Relaxed crystal structures

Mg2SnGeN4 (I-4), relaxed in r2SCAN:
{"group": "I-4", "cell": {"a": 4.75, "c": 9.087}, "sites": [["Mg", "2a", 0, 0, 0], ["Mg", "2c", 0, 0.5, 0.25], ["Sn", "2b", 0, 0, 0.5], ["Ge", "2d", 0, 0.5, 0.75], ["N", "8g", 0.2287, 0.2693, 0.6326]]}

MgGa2SnN4 (I-4), relaxed in r2SCAN:
{"group": "I-4", "cell": {"a": 4.659, "c": 9.258}, "sites": [["Ga", "2a", 0, 0, 0], ["Ga", "2c", 0, 0.5, 0.25], ["Sn", "2b", 0, 0, 0.5], ["Mg", "2d", 0, 0.5, 0.75], ["N", "8g", 0.2711, 0.2495, 0.6254]]}

Mg4ZnGa10Sn5N20H (P1), no spin, relaxed in r2SCAN:
{"group": "P1", "cell": {"a": 8.767, "b": 8.779, "c": 9.296, "alpha": 57.68, "beta": 57.77, "gamma": 73.1}, "sites": [["Ga", "1a", 0, 0, 0], ["Ga", "1a", 0.5986, 0.8022, 0.797], ["Ga", "1a", 0.1986, 0.6145, 0.6022], ["Ga", "1a", 0.7952, 0.4023, 0.3971], ["Ga", "1a", 0.3975, 0.2048, 0.1985], ["Ga", "1a", 0.0988, 0.3033, 0.0484], ["Ga", "1a", 0.6916, 0.0985, 0.8538], ["Ga", "1a", 0.2978, 0.9046, 0.6507], ["Ga", "1a", 0.8979, 0.7002, 0.4507], ["Ga", "1a", 0.513, 0.5104, 0.2327], ["Sn", "1a", -0.0056, -0.0012, 0.4973], ["Sn", "1a", 0.5999, 0.8044, 0.299], ["Sn", "1a", 0.2, 0.6003, 0.0999], ["Sn", "1a", 0.8011, 0.4034, 0.8959], ["Sn", "1a", 0.4009, 0.1966, 0.7042], ["Zn", "1a", 0.0451, 0.271, 0.5598], ["Mg", "1a", 0.6988, 0.1031, 0.3464], ["Mg", "1a", 0.298, 0.9015, 0.1498], ["Mg", "1a", 0.9014, 0.7049, 0.9466], ["Mg", "1a", 0.4989, 0.5026, 0.7495], ["N", "1a", 0.2072, 0.0968, 0.471], ["N", "1a", 0.813, 0.897, 0.2703], ["N", "1a", 0.4114, 0.6993, 0.0682], ["N", "1a", 0.0122, 0.4989, 0.8687], ["N", "1a", 0.6105, 0.2982, 0.67], ["N", "1a", 0.7836, 0.9063, 0.7785], ["N", "1a", 0.3876, 0.7112, 0.5789], ["N", "1a", 0.984, 0.5036, 0.3809], ["N", "1a", 0.5862, 0.3086, 0.1763], ["N", "1a", 0.1842, 0.1075, 0.9785], ["N", "1a", 0.0943, 0.7866, 0.4318], ["N", "1a", 0.698, 0.594, 0.2281], ["N", "1a", 0.2933, 0.3895, 0.0318], ["N", "1a", 0.889, 0.1852, 0.8367], ["N", "1a", 0.4944, 0.9914, 0.6293], ["N", "1a", 0.9015, 0.2161, 0.3129], ["N", "1a", 0.4993, 0.015, 0.1182], ["N", "1a", 0.1039, 0.8146, 0.9159], ["N", "1a", 0.7028, 0.6148, 0.7142], ["N", "1a", 0.3268, 0.4329, 0.5066], ["H", "1a", 0.2228, 0.3995, 0.5094]]}

ZnAl2SnN4 (I-4), relaxed in r2SCAN:
{"group": "I-4", "cell": {"a": 4.572, "c": 9.04}, "sites": [["Al", "2a", 0, 0, 0], ["Al", "2c", 0, 0.5, 0.25], ["Sn", "2b", 0, 0, 0.5], ["Zn", "2d", 0, 0.5, 0.75], ["N", "8g", 0.2821, 0.2507, 0.6259]]}

AlN (F-43m), relaxed in r2SCAN:
{"group": "F-43m", "cell": {"a": 4.37}, "sites": [["Al", "4a", 0, 0, 0], ["N", "4c", 0.25, 0.25, 0.25]]}

MgAl2SnN4 (I-4), relaxed in r2SCAN:
{"group": "I-4", "cell": {"a": 4.6, "c": 9.071}, "sites": [["Al", "2a", 0, 0, 0], ["Al", "2c", 0, 0.5, 0.25], ["Sn", "2b", 0, 0, 0.5], ["Mg", "2d", 0, 0.5, 0.75], ["N", "8g", 0.2834, 0.2493, 0.6253]]}

MgAl2SnN4 (I-4), relaxed in r2SCANh:
{"group": "I-4", "cell": {"a": 4.588, "c": 9.05}, "sites": [["Al", "2a", 0, 0, 0], ["Al", "2c", 0, 0.5, 0.25], ["Sn", "2b", 0, 0, 0.5], ["Mg", "2d", 0, 0.5, 0.75], ["N", "8g", 0.283, 0.2489, 0.6251]]}

MgGaAlSnN4 (I-4), relaxed in r2SCAN:
{"group": "I-4", "cell": {"a": 4.64, "c": 9.12}, "sites": [["Ga", "2a", 0, 0, 0], ["Al", "2c", 0, 0.5, 0.25], ["Sn", "2b", 0, 0, 0.5], ["Mg", "2d", 0, 0.5, 0.75], ["N", "8g", 0.277, 0.2434, 0.6281]]}

LiAlSnSiN4 (I-4), relaxed in r2SCAN:
{"group": "I-4", "cell": {"a": 4.612, "c": 8.395}, "sites": [["Al", "2a", 0, 0, 0], ["Si", "2c", 0, 0.5, 0.25], ["Sn", "2b", 0, 0, 0.5], ["Li", "2d", 0, 0.5, 0.75], ["N", "8g", 0.298, 0.2349, 0.6305]]}

LiBeSnPN4 (I-4), relaxed in r2SCAN:
{"group": "I-4", "cell": {"a": 4.503, "c": 7.918}, "sites": [["Be", "2a", 0, 0, 0], ["P", "2c", 0, 0.5, 0.25], ["Sn", "2b", 0, 0, 0.5], ["Li", "2d", 0, 0.5, 0.75], ["N", "8g", 0.3147, 0.2386, 0.6315]]}

LiSn2N3 (Cmc21), relaxed in r2SCAN:
{"group": "Cmc2_1", "cell": {"a": 10.412, "b": 5.92, "c": 5.486}, "sites": [["Li", "4a", 0, 0.3422, 0], ["Sn", "8b", 0.1606, 0.8244, -0.0027], ["N", "8b", 0.1759, 0.843, 0.3759], ["N", "4a", 0, 0.3265, 0.3762]]}

LiBeSnPN4 (Pc), relaxed in r2SCAN:
{"group": "Pn", "cell": {"a": 6.327, "b": 5.169, "c": 4.934, "beta": 89.73}, "sites": [["P", "2a", 0.1255, 0.8209, 0], ["Be", "2a", 0.8756, 0.6881, 0.5017], ["Li", "2a", 0.6233, 0.8453, 0.989], ["Sn", "2a", 0.3788, 0.6672, 0.4952], ["N", "2a", 0.1002, 0.7904, 0.3317], ["N", "2a", 0.9127, 0.7025, 0.8547], ["N", "2a", 0.6511, 0.8732, 0.4085], ["N", "2a", 0.3382, 0.6528, 0.9121]]}

LiBeSnPN4 (Pc), relaxed in r2SCAN:
{"group": "Pn", "cell": {"a": 6.156, "b": 5.23, "c": 4.938, "beta": 90.32}, "sites": [["P", "2a", 0.1255, 0.8168, 0], ["Be", "2a", 0.876, 0.6773, 0.4972], ["Sn", "2a", 0.6236, 0.835, 0.9945], ["Li", "2a", 0.3769, 0.661, 0.49], ["N", "2a", 0.1001, 0.8045, 0.3317], ["N", "2a", 0.9117, 0.6926, 0.849], ["N", "2a", 0.6514, 0.8767, 0.4124], ["N", "2a", 0.3379, 0.6439, 0.9019]]}
